Relaxed structures from a DFT study of these cases:
- Al (Fm-3m)
- pseudomorphic Al on Pd(110)

They can include metastable forms and reference structures, such as a clean host or a free molecule. Learned potentials proposed many of the starting structures, and made any amorphous part.

Whole layers (AlPd11, net moment 3.6 μB), relaxed in r2SCAN+rVV10 with the first 3 atoms held:
12
Lattice="2.7509 0 0 0 3.8904 0 0 0 35.8" pbc="T T F"
Pd 0 0 2
Pd 1.375 1.945 3.376
Pd 0 0 4.751
Pd 1.375 1.945 6.142
Pd 0 0 7.506
Pd 1.375 1.945 8.888
Pd 0 0 10.272
Pd 1.375 1.945 11.641
Pd 0 0 13.053
Pd 1.375 1.945 14.419
Pd 0 0 16.03
Al 1.375 1.945 16.839

Whole layers (AlPd11), relaxed in PBEsol with the first 3 atoms held:
12
Lattice="2.7403 0 0 0 3.8754 0 0 0 35.6618" pbc="T T F"
Pd 0 0 1.992
Pd 1.37 1.938 3.362
Pd 0 0 4.733
Pd 1.37 1.938 6.112
Pd 0 0 7.473
Pd 1.37 1.938 8.845
Pd 0 0 10.224
Pd 1.37 1.938 11.586
Pd 0 0 12.989
Pd 1.37 1.938 14.342
Pd 0 0 15.937
Al 1.37 1.938 16.768

Whole layers (AlPd11), relaxed in rev-vdW-DF2 with the first 3 atoms held:
12
Lattice="2.769 0 0 0 3.916 0 0 0 36.0356" pbc="T T F"
Pd 0 0 2.013
Pd 1.385 1.958 3.398
Pd 0 0 4.782
Pd 1.385 1.958 6.177
Pd 0 0 7.552
Pd 1.385 1.958 8.938
Pd 0 0 10.332
Pd 1.385 1.958 11.708
Pd 0 0 13.126
Pd 1.385 1.958 14.494
Pd 0 0 16.117
Al 1.385 1.958 16.93

Whole layers (AlPd11, net moment 2.4 μB), relaxed in RPBE with the first 3 atoms held:
12
Lattice="2.8144 0 0 0 3.9801 0 0 0 36.6255" pbc="T T F"
Pd 0 0 2.046
Pd 1.407 1.99 3.453
Pd 0 0 4.86
Pd 1.407 1.99 6.28
Pd 0 0 7.675
Pd 1.407 1.99 9.085
Pd 0 0 10.502
Pd 1.407 1.99 11.901
Pd 0 0 13.343
Pd 1.407 1.99 14.74
Pd 0 0 16.416
Al 1.407 1.99 17.187

Whole layers (Al2Pd11), relaxed in PBEsol with the first 3 atoms held:
13
Lattice="2.7403 0 0 0 3.8754 0 0 0 35.6618" pbc="T T F"
Pd 0 0 1.992
Pd 1.37 1.938 3.362
Pd 0 0 4.733
Pd 1.37 1.938 6.112
Pd 0 0 7.472
Pd 1.37 1.938 8.848
Pd 0 0 10.222
Pd 1.37 1.938 11.59
Pd 0 0 12.983
Pd 1.37 1.938 14.344
Pd 0 0 15.857
Al 1.37 1.938 16.846
Al 2.739 0 18.495

Whole layers (Al2Pd11), relaxed in rev-vdW-DF2 with the first 3 atoms held:
13
Lattice="2.769 0 0 0 3.916 0 0 0 36.0356" pbc="T T F"
Pd 0 0 2.013
Pd 1.385 1.958 3.398
Pd 0 0 4.782
Pd 1.385 1.958 6.177
Pd 0.001 0 7.551
Pd 1.386 1.958 8.941
Pd 0.002 0 10.329
Pd 1.387 1.958 11.712
Pd 0.002 0 13.121
Pd 1.387 1.958 14.497
Pd 0.002 0 16.033
Al 1.387 1.958 17.001
Al 0.003 0 18.691

Whole layers (Al2Pd11, net moment 2.4 μB), relaxed in RPBE with the first 3 atoms held:
13
Lattice="2.8144 0 0 0 3.9801 0 0 0 36.6255" pbc="T T F"
Pd 0 0 2.046
Pd 1.407 1.99 3.453
Pd 0 0 4.86
Pd 1.407 1.99 6.28
Pd 0.001 0 7.675
Pd 1.408 1.99 9.089
Pd 0.001 0 10.501
Pd 1.409 1.99 11.907
Pd 0.002 0 13.34
Pd 1.408 1.99 14.744
Pd 2.814 0 16.299
Al 1.406 1.99 17.275
Al 2.811 0 18.95

Whole layers (Al2Pd11, net moment 3.6 μB), relaxed in r2SCAN+rVV10 with the first 3 atoms held:
13
Lattice="2.7509 0 0 0 3.8904 0 0 0 35.8" pbc="T T F"
Pd 0 0 2
Pd 1.375 1.945 3.376
Pd 0 0 4.751
Pd 1.376 1.945 6.141
Pd 0.002 0 7.504
Pd 1.378 1.945 8.888
Pd 0.003 0 10.268
Pd 1.379 1.945 11.643
Pd 0.004 0 13.044
Pd 1.38 1.945 14.417
Pd 0.005 0 15.929
Al 1.381 1.945 16.924
Al 0.006 0 18.551

Whole layers (Al2Pd11, net moment 3.6 μB), relaxed in r2SCAN+rVV10 with the first 3 atoms held:
13
Lattice="2.7509 0 0 0 3.8904 0 0 0 35.8" pbc="T T F"
Pd 0 0 2
Pd 1.375 1.945 3.376
Pd 0 0 4.751
Pd 1.375 1.945 6.141
Pd 0 0 7.505
Pd 1.375 1.945 8.887
Pd 0 0 10.27
Pd 1.375 1.945 11.642
Pd 0 0 13.046
Pd 1.375 1.945 14.413
Pd 0 0 15.994
Al 1.375 1.945 16.853
Al 1.375 0 18.722

Whole layers (Al2Pd11, net moment 3.6 μB), relaxed in r2SCAN+rVV10 with the first 3 atoms held:
13
Lattice="2.7509 0 0 0 3.8904 0 0 0 35.8" pbc="T T F"
Pd 0 0 2
Pd 1.375 1.945 3.376
Pd 0 0 4.751
Pd 1.375 1.945 6.14
Pd 0 0 7.503
Pd 1.375 1.945 8.891
Pd 0 0 10.261
Pd 1.375 1.945 11.65
Pd 0 0 13.022
Pd 1.375 1.945 14.447
Pd 0 0 15.783
Al 0 1.945 17.089
Al 1.375 0 18.352

Whole layers (Al2Pd11, net moment 3.6 μB), relaxed in r2SCAN+rVV10 with the first 3 atoms held:
13
Lattice="2.7509 0 0 0 3.8904 0 0 0 35.8" pbc="T T F"
Pd 0 0 2
Pd 1.375 1.945 3.376
Pd 0 0 4.751
Pd 1.375 1.945 6.141
Pd 0 0 7.503
Pd 1.375 1.945 8.891
Pd 0 0 10.264
Pd 1.375 1.945 11.65
Pd 0 0 13.024
Pd 1.375 1.945 14.444
Pd 0 0 15.77
Al 0 1.945 17.002
Al 0 0 18.814

Whole layers (Al3Pd11), relaxed in PBEsol with the first 3 atoms held:
14
Lattice="2.7403 0 0 0 3.8754 0 0 0 35.6618" pbc="T T F"
Pd 0 0 1.992
Pd 1.37 1.938 3.362
Pd 0 0 4.733
Pd 1.37 1.938 6.111
Pd 0 0 7.473
Pd 1.37 1.938 8.848
Pd 0 0 10.221
Pd 1.37 1.938 11.591
Pd 0 0 12.982
Pd 1.37 1.938 14.343
Pd 0 0 15.877
Al 1.37 1.938 16.832
Al 0 0 18.423
Al 1.37 1.938 19.779

Whole layers (Al3Pd11), relaxed in rev-vdW-DF2 with the first 3 atoms held:
14
Lattice="2.769 0 0 0 3.916 0 0 0 36.0356" pbc="T T F"
Pd 0 0 2.013
Pd 1.385 1.958 3.398
Pd 0 0 4.782
Pd 1.385 1.958 6.176
Pd 0 0 7.552
Pd 1.385 1.958 8.941
Pd 0 0 10.329
Pd 1.385 1.958 11.713
Pd 0 0 13.12
Pd 1.385 1.958 14.495
Pd 0 0 16.05
Al 1.385 1.958 16.99
Al 0 0 18.605
Al 1.385 1.958 19.96

Whole layers (Al3Pd11, net moment 2.4 μB), relaxed in RPBE with the first 3 atoms held:
14
Lattice="2.8144 0 0 0 3.9801 0 0 0 36.6255" pbc="T T F"
Pd 0 0 2.046
Pd 1.407 1.99 3.453
Pd 0 0 4.86
Pd 1.408 1.99 6.279
Pd 0.001 0 7.675
Pd 1.409 1.99 9.087
Pd 0.002 0 10.499
Pd 1.409 1.99 11.906
Pd 0.002 0 13.335
Pd 1.409 1.99 14.739
Pd 0.002 0 16.316
Al 1.409 1.99 17.26
Al 0.002 0 18.884
Al 1.409 1.99 20.213

Whole layers (Al3Pd11, net moment 3.6 μB), relaxed in r2SCAN+rVV10 with the first 3 atoms held:
14
Lattice="2.7509 0 0 0 3.8904 0 0 0 35.8" pbc="T T F"
Pd 0 0 2
Pd 1.375 1.945 3.376
Pd 0 0 4.751
Pd 1.375 1.945 6.141
Pd 0 0 7.506
Pd 1.375 1.945 8.887
Pd 0 0 10.273
Pd 1.375 1.945 11.642
Pd 0 0 13.05
Pd 1.375 1.945 14.409
Pd 0 0 16.071
Al 1.375 1.945 16.808
Al 1.375 0 18.513
Al 1.375 1.945 20.289

Whole layers (Al3Pd11, net moment 3.6 μB), relaxed in r2SCAN+rVV10 with the first 3 atoms held:
14
Lattice="2.7509 0 0 0 3.8904 0 0 0 35.8" pbc="T T F"
Pd 0 0 2
Pd 1.375 1.945 3.376
Pd 0 0 4.751
Pd 1.376 1.945 6.14
Pd 0.001 0 7.505
Pd 1.377 1.945 8.889
Pd 0.002 0 10.268
Pd 1.377 1.945 11.645
Pd 0.002 0 13.043
Pd 1.378 1.945 14.416
Pd 0.003 0 15.951
Al 1.378 1.945 16.908
Al 0.003 0 18.483
Al 1.378 1.945 19.82

Whole layers (Al3Pd11, net moment 3.7 μB), relaxed in r2SCAN+rVV10 with the first 3 atoms held:
14
Lattice="2.7509 0 0 0 3.8904 0 0 0 35.8" pbc="T T F"
Pd 0 0 2
Pd 1.375 1.945 3.376
Pd 0 0 4.751
Pd 1.375 1.945 6.14
Pd 0 0 7.505
Pd 1.375 1.945 8.89
Pd 0 0 10.263
Pd 1.375 1.945 11.649
Pd 0 0 13.021
Pd 1.375 1.945 14.436
Pd 0 0 15.795
Al 0 1.945 17.061
Al 1.375 0 18.142
Al 1.375 1.945 19.891

Whole layers (Al3Pd11, net moment 3.6 μB), relaxed in r2SCAN+rVV10 with the first 3 atoms held:
14
Lattice="2.7509 0 0 0 3.8904 0 0 0 35.8" pbc="T T F"
Pd 0 0 2
Pd 1.375 1.945 3.376
Pd 0 0 4.751
Pd 1.375 1.945 6.14
Pd 0 0 7.505
Pd 1.375 1.945 8.891
Pd 0 0 10.263
Pd 1.375 1.945 11.65
Pd 0 0 13.021
Pd 1.375 1.945 14.444
Pd 0 0 15.783
Al 0 1.945 16.98
Al 0 0 18.671
Al 1.375 1.945 19.87

Whole layers (Al3Pd11, net moment 3.6 μB), relaxed in r2SCAN+rVV10 with the first 3 atoms held:
14
Lattice="2.7509 0 0 0 3.8904 0 0 0 35.8" pbc="T T F"
Pd 0 0 2
Pd 1.375 1.945 3.376
Pd 0 0 4.751
Pd 1.375 1.945 6.141
Pd 0 0 7.504
Pd 1.375 1.945 8.892
Pd 0 0 10.265
Pd 1.375 1.945 11.651
Pd 0 0 13.025
Pd 1.375 1.945 14.45
Pd 0 0 15.782
Al 0 1.945 16.976
Al 0 0 18.648
Al 0 1.945 20.398

Whole layers (AlPd11, net moment 3.4 μB), relaxed in r2SCAN+rVV10 with the first 3 atoms held:
12
Lattice="2.7509 0 0 0 3.8904 0 0 0 35.8" pbc="T T F"
Pd 0 0 2
Pd 1.375 1.945 3.376
Pd 0 0 4.751
Pd 1.375 1.945 6.14
Pd 0 0 7.505
Pd 1.375 1.945 8.894
Pd 0 0 10.268
Pd 1.375 1.945 11.653
Pd 0 0 13.044
Pd 1.375 1.945 14.425
Al 0 0 15.695
Pd 1.375 1.945 17.019

Whole layers (AlPd11), relaxed in PBEsol with the first 3 atoms held:
12
Lattice="2.7403 0 0 0 3.8754 0 0 0 35.6618" pbc="T T F"
Pd 0 0 1.992
Pd 1.37 1.938 3.362
Pd 0 0 4.733
Pd 1.37 1.938 6.112
Pd 0 0 7.474
Pd 1.37 1.938 8.854
Pd 2.739 0 10.222
Pd 1.367 1.938 11.6
Pd 2.734 0 12.979
Pd 1.363 1.938 14.363
Al 0.215 0 15.61
Pd 1.905 1.938 16.917

Whole layers (AlPd11), relaxed in rev-vdW-DF2 with the first 3 atoms held:
12
Lattice="2.769 0 0 0 3.916 0 0 0 36.0356" pbc="T T F"
Pd 0 0 2.013
Pd 1.385 1.958 3.398
Pd 0 0 4.782
Pd 1.385 1.958 6.177
Pd 0.001 0 7.553
Pd 1.384 1.958 8.948
Pd 2.768 0 10.33
Pd 1.381 1.958 11.726
Pd 2.763 0 13.115
Pd 1.38 1.958 14.543
Al 0.219 0 15.713
Pd 2.156 1.958 17.089

Whole layers (AlPd11, net moment 2.2 μB), relaxed in RPBE with the first 3 atoms held:
12
Lattice="2.8144 0 0 0 3.9801 0 0 0 36.6255" pbc="T T F"
Pd 0 0 2.046
Pd 1.407 1.99 3.453
Pd 0 0 4.86
Pd 1.407 1.99 6.28
Pd 2.814 0 7.676
Pd 1.406 1.99 9.096
Pd 2.813 0 10.501
Pd 1.404 1.99 11.925
Pd 2.81 0 13.335
Pd 1.408 1.99 14.812
Al 0.184 0 15.919
Pd 2.312 1.99 17.365

Whole layers (AlPd11, net moment 3.4 μB), relaxed in r2SCAN+rVV10 with the first 3 atoms held:
12
Lattice="2.7509 0 0 0 3.8904 0 0 0 35.8" pbc="T T F"
Pd 0 0 2
Pd 1.375 1.945 3.376
Pd 0 0 4.751
Pd 1.376 1.945 6.141
Pd 0.001 0 7.505
Pd 1.376 1.945 8.895
Pd 0.002 0 10.269
Pd 1.378 1.945 11.657
Pd 0.001 0 13.044
Pd 1.377 1.946 14.453
Al 0.228 0 15.646
Pd 2.066 1.946 16.994
